Relaxed point defects in NaAlTe2 (I4/mcm)

Each is one defect in a periodic cell, named by the atoms that it adds and removes. Nearby atoms may have rearranged, and its site needn't be the most stable one. Unless it was free, the lattice is the bulk crystal's, which may come from another functional.

One interstitial H atom (Al8HNa8Te16, net moment 1 μB), relaxed in r2SCAN+rVV10 with the lattice free:
33
Lattice="7.4262 -0.0054 6.5316 0.2513 -9.1038 -6.8272 7.9784 0.0548 -7.1952" pbc="T T T"
Na 8.144 -8.47 -12.312
Te 5.68 -7.624 -10.404
Al 11.853 -9.009 -9.048
Al 8.062 -4.454 -8.935
Al 4.157 -8.995 -8.716
Te 9.793 -2.97 -7.641
Te 10.338 -7.62 -7.381
Te 6.518 -5.707 -7.174
Te 2.624 -7.654 -7.01
H 8.507 -3.176 -5.938
Al 11.724 -9.036 -5.62
Na 11.718 -4.947 -5.611
Na 7.857 -8.342 -5.475
Na 3.908 -5.071 -5.37
Al 4.007 -9.08 -5.285
Al 7.623 -4.362 -5.207
Te 14.034 -3.047 -4.098
Te 10.203 -1.311 -3.971
Te 9.226 -5.812 -3.71
Te 5.382 -7.664 -3.521
Te 1.467 -5.977 -3.462
Te 6.043 -3.184 -3.489
Na 11.585 -3.863 -2.193
Na 7.73 -0.531 -2.066
Al 7.678 -4.579 -1.953
Na 3.92 -4.917 -1.903
Te 13.011 -1.307 -0.476
Te 9.099 -3.099 -0.302
Te 6.268 -5.998 -0.222
Te 5.333 -1.248 -0.126
Al 7.584 -4.423 1.412
Te 9.913 -1.247 2.872
Na 7.482 -0.501 4.776
